Relaxed structures from a DFT study of SiHCl adsorbed on Si-terminated NiSi2(111)

They can include metastable forms and reference structures, such as a clean host or a free molecule. Learned potentials proposed many of the starting structures, and made any amorphous part.

A slab (ClHNi36Si73), relaxed in rev-vdW-DF2 with the first 54 atoms held:
111
Lattice="11.5344 0 0 -5.7672 9.9891 0 0 0 27.5" pbc="T T F"
Si 0 2.22 6
Si 3.845 2.22 6
Si 7.69 2.22 6
Si -1.922 5.55 6
Si 1.922 5.55 6
Si 5.767 5.55 6
Si -3.845 8.879 6
Si 0 8.879 6
Si 3.845 8.879 6
Ni 1.922 1.11 6.785
Ni 5.767 1.11 6.785
Ni 9.612 1.11 6.785
Ni 0 4.44 6.785
Ni 3.845 4.44 6.785
Ni 7.69 4.44 6.785
Ni -1.922 7.769 6.785
Ni 1.922 7.769 6.785
Ni 5.767 7.769 6.785
Si 0 0 7.57
Si 3.845 0 7.57
Si 7.69 0 7.57
Si -1.922 3.33 7.57
Si 1.922 3.33 7.57
Si 5.767 3.33 7.57
Si -3.845 6.659 7.57
Si 0 6.659 7.57
Si 3.845 6.659 7.57
Si 1.922 1.11 9.139
Si 5.767 1.11 9.139
Si 9.612 1.11 9.139
Si 0 4.44 9.139
Si 3.845 4.44 9.139
Si 7.69 4.44 9.139
Si -1.922 7.769 9.139
Si 1.922 7.769 9.139
Si 5.767 7.769 9.139
Ni 0 0 9.924
Ni 3.845 0 9.924
Ni 7.69 0 9.924
Ni -1.922 3.33 9.924
Ni 1.922 3.33 9.924
Ni 5.767 3.33 9.924
Ni -3.845 6.659 9.924
Ni 0 6.659 9.924
Ni 3.845 6.659 9.924
Si 0 2.22 10.709
Si 3.845 2.22 10.709
Si 7.69 2.22 10.709
Si -1.922 5.55 10.709
Si 1.922 5.55 10.709
Si 5.767 5.55 10.709
Si -3.845 8.879 10.709
Si 0 8.879 10.709
Si 3.845 8.879 10.709
Si -1.889 3.309 12.273
Si 1.952 3.313 12.276
Si 5.8 3.311 12.272
Si -3.81 6.639 12.273
Si 0.036 6.641 12.273
Si 3.875 6.644 12.276
Si -5.739 9.972 12.276
Si -1.89 9.97 12.272
Si 1.958 9.969 12.267
Ni 0.029 2.2 13.078
Ni 3.878 2.201 13.055
Ni 7.726 2.193 13.052
Ni -1.884 5.528 13.063
Ni 1.955 5.535 13.078
Ni 5.803 5.534 13.058
Ni -3.813 8.857 13.058
Ni 0.041 8.862 13.052
Ni 3.878 8.861 13.074
Si 1.963 1.083 13.848
Si 3.889 4.419 13.848
Si 7.726 4.413 13.838
Si -1.881 7.752 13.838
Si 5.805 1.089 13.851
Si 9.647 1.087 13.867
Si 0.039 4.417 13.85
Si 5.805 7.748 13.86
Si 1.96 7.752 13.866
Si 3.9 2.189 15.429
Si 7.721 2.164 15.426
Si -1.863 5.516 15.435
Si 5.842 5.515 15.439
Si -3.777 8.833 15.439
Si 0.065 8.881 15.426
Si 0.035 2.184 15.465
Si 1.972 5.538 15.465
Si 3.903 8.846 15.457
Ni 1.974 1.066 16.149
Ni 3.909 4.418 16.149
Ni 7.761 4.385 16.13
Ni -1.839 7.736 16.129
Ni 5.802 1.091 16.166
Ni 9.657 1.069 16.18
Ni 0.066 4.402 16.169
Ni 5.835 7.731 16.164
Ni 1.981 7.752 16.179
Si 2.027 3.27 16.874
Si 5.839 3.311 16.882
Si -3.77 6.617 16.913
Si 3.909 6.632 16.898
Si -5.71 9.949 16.898
Si -1.869 9.938 16.882
Si 1.961 9.968 16.913
Si 9.647 3.253 16.972
Si 0.084 6.67 16.971
Si -0.602 4.792 18.384
H -1.79 5.473 18.991
Cl 0.591 4.108 19.939

A slab (ClHNi36Si73), relaxed in rev-vdW-DF2 with the first 54 atoms held:
111
Lattice="11.5344 0 0 -5.7672 9.9891 0 0 0 27.5" pbc="T T F"
Si 0 2.22 6
Si 3.845 2.22 6
Si 7.69 2.22 6
Si -1.922 5.55 6
Si 1.922 5.55 6
Si 5.767 5.55 6
Si -3.845 8.879 6
Si 0 8.879 6
Si 3.845 8.879 6
Ni 1.922 1.11 6.785
Ni 5.767 1.11 6.785
Ni 9.612 1.11 6.785
Ni 0 4.44 6.785
Ni 3.845 4.44 6.785
Ni 7.69 4.44 6.785
Ni -1.922 7.769 6.785
Ni 1.922 7.769 6.785
Ni 5.767 7.769 6.785
Si 0 0 7.57
Si 3.845 0 7.57
Si 7.69 0 7.57
Si -1.922 3.33 7.57
Si 1.922 3.33 7.57
Si 5.767 3.33 7.57
Si -3.845 6.659 7.57
Si 0 6.659 7.57
Si 3.845 6.659 7.57
Si 1.922 1.11 9.139
Si 5.767 1.11 9.139
Si 9.612 1.11 9.139
Si 0 4.44 9.139
Si 3.845 4.44 9.139
Si 7.69 4.44 9.139
Si -1.922 7.769 9.139
Si 1.922 7.769 9.139
Si 5.767 7.769 9.139
Ni 0 0 9.924
Ni 3.845 0 9.924
Ni 7.69 0 9.924
Ni -1.922 3.33 9.924
Ni 1.922 3.33 9.924
Ni 5.767 3.33 9.924
Ni -3.845 6.659 9.924
Ni 0 6.659 9.924
Ni 3.845 6.659 9.924
Si 0 2.22 10.709
Si 3.845 2.22 10.709
Si 7.69 2.22 10.709
Si -1.922 5.55 10.709
Si 1.922 5.55 10.709
Si 5.767 5.55 10.709
Si -3.845 8.879 10.709
Si 0 8.879 10.709
Si 3.845 8.879 10.709
Si -1.887 3.299 12.273
Si 1.96 3.314 12.28
Si 5.798 3.309 12.278
Si -3.822 6.649 12.273
Si 0.029 6.64 12.268
Si 3.872 6.657 12.272
Si -5.726 9.976 12.278
Si -1.886 9.973 12.28
Si 1.966 9.957 12.272
Ni 7.729 2.172 13.047
Ni -1.892 5.527 13.049
Ni 5.781 5.546 13.046
Ni 0.038 2.204 13.063
Ni 3.884 2.203 13.065
Ni 1.951 5.544 13.053
Ni 0.042 8.848 13.055
Ni -3.806 8.859 13.064
Ni 3.9 8.87 13.098
Si 7.706 4.408 13.74
Si 0.037 4.424 13.842
Si -1.88 7.745 13.846
Si 1.962 1.089 13.867
Si 5.804 1.075 13.857
Si 9.658 1.102 13.9
Si 3.869 4.426 13.856
Si 5.821 7.747 13.902
Si 1.969 7.755 13.869
Si 7.747 2.154 15.448
Si -1.9 5.498 15.419
Si 1.966 5.529 15.436
Si 5.795 5.534 15.448
Si 0.058 8.83 15.437
Si 0.078 2.189 15.459
Si 3.915 2.194 15.456
Si -3.775 8.865 15.46
Si 3.935 8.867 15.49
Ni 7.662 4.358 15.964
Ni 0.043 4.418 16.137
Ni -1.863 7.718 16.141
Ni 5.82 1.04 16.161
Ni 2 1.09 16.174
Ni 9.692 1.112 16.227
Ni 3.868 4.422 16.161
Ni 2.002 7.75 16.177
Ni 5.866 7.74 16.226
Si 1.955 3.315 16.894
Si 5.812 3.292 16.899
Si 0.059 6.63 16.885
Si 3.921 6.628 16.902
Si -1.864 9.928 16.901
Si -5.689 9.971 16.934
Si 1.987 9.975 16.902
Si -1.925 3.399 16.981
Si -3.731 6.528 16.98
Si 8.559 4.88 18.585
H 7.446 4.24 19.354
Cl -1.625 5.66 20.003
